Relaxed crystal structures

BaCuSi2P3 (P21/m), relaxed in r2SCAN+rVV10:
{"group": "P2_1/m", "cell": {"a": 4.52, "b": 10.162, "c": 6.892, "beta": 109.09}, "sites": [["Ba", "2e", 0.2237, 0.25, 0.0038], ["Cu", "2e", 0.4272, 0.25, 0.5905], ["Si", "4f", 0.232, 0.5593, 0.5286], ["P", "2e", 0.9184, 0.25, 0.3661], ["P", "4f", 0.3761, 0.5535, 0.2426]]}

BaCuSi2As3 (P21/m), relaxed in r2SCAN+rVV10:
{"group": "P2_1/m", "cell": {"a": 4.541, "b": 10.469, "c": 7.05, "beta": 108.37}, "sites": [["Ba", "2e", 0.2384, 0.25, -0.0085], ["Cu", "2e", 0.4843, 0.25, 0.5732], ["Si", "4f", 0.2275, 0.5597, 0.5298], ["As", "2e", 0.938, 0.25, 0.355], ["As", "4f", 0.3683, 0.5509, 0.2311]]}

CuSi2P3 (Imm2), relaxed in r2SCAN+rVV10:
{"group": "Imm2", "cell": {"a": 11.01, "b": 3.674, "c": 5.26}, "sites": [["Cu", "2a", 0, 0, 0], ["Si", "4c", 0.3367, 0, -0.0094], ["P", "2b", 0, 0.5, 0.2473], ["P", "4c", 0.3337, 0.5, 0.2499]]}

CuSi2P3 (Cmc21), relaxed in r2SCAN+rVV10:
{"group": "Cmc2_1", "cell": {"a": 10.975, "b": 6.365, "c": 6.093}, "sites": [["Cu", "4a", 0, 0.328, 0], ["Si", "8b", 0.1634, 0.832, -0.0123], ["P", "4a", 0, 0.3361, 0.3695], ["P", "8b", 0.167, 0.833, 0.3645]]}

CuSi2AsP2 (Cc), relaxed in r2SCAN+rVV10:
{"group": "Cc", "cell": {"a": 6.469, "b": 11.244, "c": 6.473, "beta": 108.94}, "sites": [["Cu", "4a", 0, 0.075, 0], ["Si", "4a", 0.0121, 0.4209, 0.0073], ["Si", "4a", -0.0192, 0.7493, 0.0151], ["P", "4a", 0.3666, 0.0792, 0.1331], ["P", "4a", 0.3738, 0.4156, 0.1335], ["As", "4a", 0.3694, 0.7489, 0.1274]]}
